Relaxed surfaces of SiO2 (I-42d)

Miller indices refer to the conventional cell with roughly a = 9.9 Å, c = 5.1 Å. A slab's termination, or an adsorbate's site, needn't be the most stable one. Unless it was free, the lattice is the bulk crystal's, which may come from another functional.

A (110) slab (24 O and 12 Si atoms), relaxed in r2SCAN:
36
Lattice="5.2178 0 0 2.6089 6.9781 0 0 0 26.7496" pbc="T T F"
O 5.391 0.862 7.098
Si 7.206 6.683 8.023
Si 5.567 2.064 8.177
O 4.361 3.132 8.155
O 2.831 5.297 8.184
O 5.688 6.628 8.17
O 1.737 2.834 8.431
Si 3.018 3.809 8.764
O 5.187 0.905 9.4
O 3.226 3.89 10.392
Si 4.984 0.997 11.026
O 5.296 2.542 11.349
O 3.507 0.571 11.492
O 0.862 0.025 11.636
Si 4.286 3.787 11.609
O 5.201 5.105 11.822
Si 4.945 6.66 12.17
O 3.535 3.468 13
O 4.839 6.957 13.75
Si 3.641 3.171 14.58
O 3.897 1.616 14.928
Si 2.982 0.298 15.141
O 2.166 3.514 15.113
O 4.811 4.06 15.258
O 6.601 6.031 15.4
Si 6.289 4.486 15.723
O 1.922 0.401 16.357
O 6.492 4.395 17.35
Si 1.714 0.32 17.985
O 3.041 6.323 18.318
O 1.527 1.808 18.566
O 4.383 3.139 18.58
Si 6.871 5.553 18.573
O 5.665 6.621 18.595
Si 5.902 3.194 18.727
O 6.695 4.351 19.652

A (101) slab (72 O and 36 Si atoms), relaxed in r2SCAN with the first 44 atoms held:
108
Lattice="7.4498 0 0 -1.8272 14.7872 0 0 0 27.5581" pbc="T T F"
O 1.79 5.88 11.1
O 0.876 13.274 11.1
O 0.856 2.88 11.473
Si 3.358 5.71 11.473
O -0.058 10.274 11.473
Si 2.444 13.104 11.473
O 3.719 4.175 11.845
O 2.805 11.569 11.845
O 3.667 6.637 12.746
O 2.753 14.031 12.746
O 4.379 1.838 12.925
O 3.465 9.232 12.925
Si 0.824 2.564 13.046
Si -0.09 9.958 13.046
O 0.654 0.964 13.231
Si 3.725 3.293 13.202
O -0.26 8.357 13.231
Si 2.811 10.687 13.202
O 2.201 3.099 13.713
O 1.287 10.492 13.713
Si 4.549 0.472 13.779
O -0.399 3.302 13.779
O 6.53 5.857 13.845
Si 3.635 7.866 13.779
O -1.313 10.695 13.779
O 5.617 13.251 13.845
O 4.601 4.06 14.327
O 3.688 11.453 14.327
Si 0 0 14.356
Si -0.914 7.394 14.356
Si 6.169 4.425 14.512
Si 5.255 11.819 14.512
O 5.926 0.47 14.633
O 5.012 7.864 14.633
O 3.326 0.353 14.812
O 2.412 7.746 14.812
O 0.876 0.102 15.713
O -0.037 7.496 15.713
O 6.478 4.496 16.085
Si 1.53 7.325 16.085
O 5.565 11.889 16.085
Si 0.617 14.719 16.085
O 1.892 5.791 16.458
O 0.978 13.184 16.458
O 5.679 9.202 6.655
O 6 2.149 7.136
O 3.296 2.061 7.572
Si 4.723 2.792 7.905
Si 5.323 8.612 8.006
O 4.507 14.322 8.042
O 5.556 6.926 8.093
Si 6.398 1.07 8.333
O 4.898 4.292 8.387
O 3.643 8.545 8.469
O 1.583 6.729 8.692
O 0.945 14.25 8.679
Si 3.305 0.96 8.846
Si 2.191 8.208 8.825
O 4.524 11.615 8.839
Si 5.414 5.73 9.102
O 4.932 1.493 9.177
O 0.129 1.752 9.16
O 1.492 4.052 9.222
O 0.151 11.599 9.204
Si 4.594 13.083 9.242
O 6.101 9.187 9.381
O 1.243 9.271 9.44
Si 1.024 5.541 9.7
Si 0.101 13.147 9.686
O -0.583 5.475 9.818
Si -0.139 10.128 9.848
O -1.405 13.633 9.895
O 2.557 1.711 10.042
Si 1.23 2.619 9.955
O 4.283 6.074 10.209
O 3.4 13.632 10.279
O 2.278 10.883 17.165
O 2.689 0.982 17.306
O 3.751 8.228 17.304
O 1.385 8.406 17.322
Si 6.259 4.866 17.637
Si 5.826 11.648 17.686
Si 1.424 12.174 17.656
O 5.268 6.095 17.8
Si 2.601 9.365 17.791
O 2.115 3.522 18.004
Si 1.813 5.153 17.962
O 5.519 3.512 18.241
O -0.052 11.751 18.189
O 5.058 13.026 18.175
O 5.158 10.331 18.271
O 0.226 5.166 18.379
Si 4.172 7.107 18.436
O 5.832 0.748 18.466
Si 2.305 1.997 18.493
O 2.42 13.135 18.679
O 2.888 6.055 18.796
Si 3.891 13.74 18.942
Si 5.159 2.251 19.122
O 1.046 1.317 19.337
O 2.892 9.658 19.334
O 3.621 2.013 19.468
O 4.783 7.982 19.636
Si 7.026 0.9 19.813
Si 4.539 9.664 19.754
O 4.665 14.247 20.342
O 6.191 2.162 20.396
O 4.973 10.482 20.963

A (301) slab (48 O and 24 Si atoms), relaxed in r2SCAN with the first 28 atoms held:
72
Lattice="9.8685 0 0 4.9342 9.2522 0 0 0 24.5601" pbc="T T F"
O 4.277 1.912 10.189
Si 9.868 4.414 10.401
O 8.713 3.281 10.464
O 6.089 3.742 10.754
O 2.467 0.202 10.967
O 5.591 7.558 11.018
Si 3.367 1.443 11.444
O 7.144 1.443 11.444
Si 7.401 3.026 11.379
Si 12.336 9.112 11.51
O 2.467 2.684 11.922
O 10.525 4.58 11.871
O 11.023 8.396 12.135
O 13.648 8.857 12.425
Si 4.934 7.724 12.488
O 4.277 0.974 12.7
O 7.659 3.65 12.836
Si 11.436 3.65 12.836
O 4.277 6.326 12.972
O 8.713 7.695 13.246
Si 9.868 8.828 13.184
O 6.089 8.156 13.537
O 2.467 4.616 13.749
O 10.525 2.72 13.8
Si 3.367 5.857 14.227
O 7.144 5.857 14.227
Si 7.401 7.44 14.162
Si 7.401 4.274 14.292
O 9.023 9.023 5.935
Si 9.588 7.965 6.848
O 8.893 6.592 7.308
O 12.365 5.635 7.359
O 11.007 8.002 7.58
O 13.534 8.189 7.701
Si 7.461 2.978 7.971
Si 12.317 7.158 8.029
O 8.416 1.677 8.199
O 7.652 4.578 8.225
O 5.942 2.663 8.377
Si 8.176 6.095 8.673
Si 8.84 0.16 8.765
Si 12.372 4.959 8.887
O 7.246 7.359 9.105
O 0.541 0.164 9.167
O 3.929 4.268 9.178
O 11.073 4.07 9.32
O 12.277 6.47 9.545
Si 5.036 3.192 9.64
O 9.173 5.799 9.908
O 12.77 8.928 9.941
Si 6.484 8.471 10.054
O 10.704 9.115 14.519
O 3.713 2.587 14.904
O 12.19 6.952 14.874
O 6.204 3.512 15.073
O 8.8 3.985 15.163
Si 9.946 2.807 15.312
O 4.362 5.281 15.339
Si 4.69 3.716 15.63
O 7.612 8.001 15.617
O 9.14 1.433 15.658
Si 11.332 8.123 15.658
O 11.278 2.783 16.288
Si 2.99 2.274 16.378
O 12.425 8.939 16.519
O 10.035 7.831 16.567
Si 8.009 1.172 16.78
O 3.306 0.795 16.893
Si 8.5 8.409 16.932
O 4.053 3.339 17.1
O 7.541 2.182 17.796
O 8.02 7.793 18.296

A (211) slab (48 O and 24 Si atoms), relaxed in r2SCAN with the first 27 atoms held:
72
Lattice="7.4498 0 0 -2.7408 10.1211 0 0 0 26.9793" pbc="T T F"
Si 2.811 8.987 11.581
Si -0.09 8.267 11.774
O 1.79 3.751 11.9
O 3.465 7.565 11.997
O 1.287 9.046 12.124
O -1.313 9.257 12.09
O 6.428 0.061 12.233
Si 0.546 0.47 12.231
Si 3.358 3.769 12.309
O -0.26 6.926 12.668
O 3.667 5.174 13.021
O 3.719 2.572 13.341
Si 3.635 6.738 13.38
O 0.856 1.25 13.599
Si -0.914 6.581 14.108
O 5.012 7.126 14.141
O -0.92 4.981 14.354
O 2.412 7.103 14.354
Si 3.725 2.406 14.951
Si 0.824 1.686 15.144
O -0.037 7.291 15.27
O 4.379 0.984 15.367
O 2.201 2.465 15.494
O -0.399 2.676 15.46
O 4.601 3.601 15.602
Si 6.169 4.01 15.6
Si 1.53 7.309 15.679
O 3.108 5.157 7.574
O 3.695 9.987 7.569
O -0.289 8.292 7.707
Si -0.272 9.857 8.069
O 3.944 0.248 8.267
O 1.245 0.621 8.3
O 0.657 5.96 8.59
O 5.452 6.577 8.63
Si 4.332 5.412 8.678
Si 5.514 0.172 8.805
O 5.196 4.052 8.793
Si 1.996 5.083 8.808
Si -0.472 7.097 8.793
O 1.547 3.594 9.298
O 5.674 1.58 9.621
O 3.17 5.649 9.856
O 2.805 9.137 9.984
Si 5.5 3.099 10.057
O -0.199 7.803 10.234
Si 0.93 3.06 10.708
O -0.596 3.583 10.816
O 0.947 1.465 11.016
O 4.281 3.368 11.072
O 0.583 0.372 16.076
O 1.974 8.684 16.4
Si 4.53 0.146 16.746
O 1.793 6.103 16.761
O -0.994 4.814 16.972
Si -0.009 0.31 17.578
O 3.227 0.35 17.629
O 5.861 0.665 17.559
O 4.69 8.818 18.039
Si 1.937 5.712 18.308
O 2.952 4.47 18.495
Si -1.059 5.075 18.54
O 0.939 1.128 18.577
Si 4.325 7.451 18.641
O 5.502 6.44 18.821
O 0.484 5.401 19.001
O 2.845 6.987 18.958
Si 2.496 0.647 19.081
O 5.497 3.892 19.243
O 3.362 2.065 19.497
Si 3.885 3.552 19.481
O -0.272 9.633 20.109
